Relaxed structures: P4/nmm ThOSe(001) on P4mm BaTiO3(100)

1 cell of ThOSe(001) on 1 of BaTiO3(100), with [010] along [010]; the film is strained by +0.2% and −1.3% in the plane and +0.9% along its normal. The learned potential PET-MAD placed the film on the substrate, for up to three pairs of terminations. DFT then relaxed up to 6 Å on each side of the interface, with the rest of the substrate held and the rest of the film rigid, and the same atoms of each slab alone.

The interface (5 Ba, 23 O, 8 Se, 8 Th and 5 Ti atoms), relaxed in r2SCAN+rVV10:
49
Lattice="3.9762 0 0 0 4.0379 0 0 0 60.48" pbc="T T F"
O 1.981 1.968 6.825
Ba 0.01 0.02 6.871
O 3.968 1.98 8.736
Ti 2.004 2.074 8.718
O 1.986 3.969 8.728
Ba 0.004 0.014 10.776
O 1.986 1.972 10.765
O 0 1.974 12.736
Ti 1.988 2.087 12.736
O 1.988 3.953 12.736
Ba 0 0.013 14.724
O 1.988 1.974 14.724
O 0 1.974 16.712
Ti 1.988 2.087 16.712
O 1.988 3.953 16.712
Ba 0 0.013 18.7
O 1.988 1.974 18.7
O 0.045 1.971 20.684
Ti 1.923 2.099 20.671
O 2.004 3.942 20.683
Ba 3.955 0.012 22.737
O 2.019 1.962 22.67
Ti 1.905 2.105 24.567
O 0.085 1.948 24.663
O 2.021 3.901 24.661
Se 2.157 1.801 27.32
Th 0.171 3.817 28.544
O 0.168 1.802 29.884
O 2.158 3.823 29.874
Th 2.158 1.802 31.208
Se 0.171 3.821 32.438
Se 2.159 1.802 34.389
Th 0.171 3.821 35.627
O 0.171 1.802 36.966
O 2.159 3.821 36.964
Th 2.159 1.802 38.302
Se 0.171 3.821 39.54
Se 2.159 1.802 41.49
Th 0.171 3.821 42.729
O 0.171 1.802 44.067
O 2.159 3.821 44.065
Th 2.159 1.802 45.404
Se 0.171 3.821 46.641
Se 2.159 1.802 48.592
Th 0.169 3.821 49.806
O 0.173 1.804 51.143
O 2.162 3.822 51.14
Th 2.156 1.802 52.446
Se 0.168 3.824 53.735

The strained slab of P4/nmm ThOSe(001) alone (8 O, 8 Se and 8 Th atoms), relaxed in r2SCAN+rVV10:
24
Lattice="3.9762 0 0 0 4.0379 0 0 0 40.32" pbc="T T F"
Se 2.173 1.798 6.874
Th 0.184 3.816 8.197
O 0.185 1.798 9.528
O 2.173 3.816 9.518
Th 2.173 1.797 10.855
Se 0.185 3.816 12.084
Se 2.173 1.797 14.035
Th 0.184 3.816 15.273
O 0.184 1.798 16.612
O 2.172 3.816 16.61
Th 2.172 1.797 17.948
Se 0.185 3.816 19.186
Se 2.173 1.797 21.136
Th 0.184 3.816 22.375
O 0.184 1.798 23.713
O 2.172 3.816 23.711
Th 2.172 1.797 25.05
Se 0.185 3.816 26.287
Se 2.173 1.797 28.238
Th 0.182 3.817 29.452
O 0.186 1.799 30.789
O 2.176 3.817 30.786
Th 2.169 1.798 32.092
Se 0.181 3.82 33.381

The interface (5 Ba, 23 O, 8 Se, 8 Th and 5 Ti atoms), relaxed in r2SCAN+rVV10:
49
Lattice="3.9762 0 0 0 4.0379 0 0 0 60.48" pbc="T T F"
O 0.096 1.929 6.554
O 2.035 3.887 6.576
Ti 1.912 2.096 6.686
Ba 3.957 0.009 8.487
O 2.011 1.966 8.567
O 0.048 1.962 10.554
Ti 1.919 2.101 10.572
O 2.007 3.935 10.557
Ba 0 0.013 12.54
O 1.988 1.974 12.54
O 0 1.974 14.528
Ti 1.988 2.087 14.528
O 1.988 3.953 14.528
Ba 0 0.013 16.516
O 1.988 1.974 16.516
O 0 1.974 18.504
Ti 1.988 2.087 18.504
O 1.988 3.953 18.504
Ba 3.971 0.009 20.47
O 1.993 1.973 20.458
O 0.013 1.986 22.49
Ti 1.96 2.069 22.526
O 1.987 3.974 22.492
Ba 3.96 0.013 24.38
O 2.002 1.974 24.399
Se 1.673 4.012 27.553
Th 3.653 1.994 28.889
O 1.666 1.994 30.193
O 3.654 4.013 30.197
Th 1.665 4.013 31.544
Se 3.654 1.994 32.755
Se 1.666 4.013 34.705
Th 3.654 1.995 35.944
O 1.666 1.994 37.28
O 3.654 4.014 37.282
Th 1.665 4.013 38.619
Se 3.654 1.994 39.856
Se 1.666 4.013 41.807
Th 3.654 1.995 43.045
O 1.666 1.994 44.382
O 3.654 4.014 44.384
Th 1.665 4.013 45.72
Se 3.654 1.994 46.958
Se 1.666 4.013 48.909
Th 3.652 1.995 50.123
O 1.669 1.995 51.457
O 3.656 4.015 51.46
Th 1.663 4.014 52.763
Se 3.65 1.998 54.052
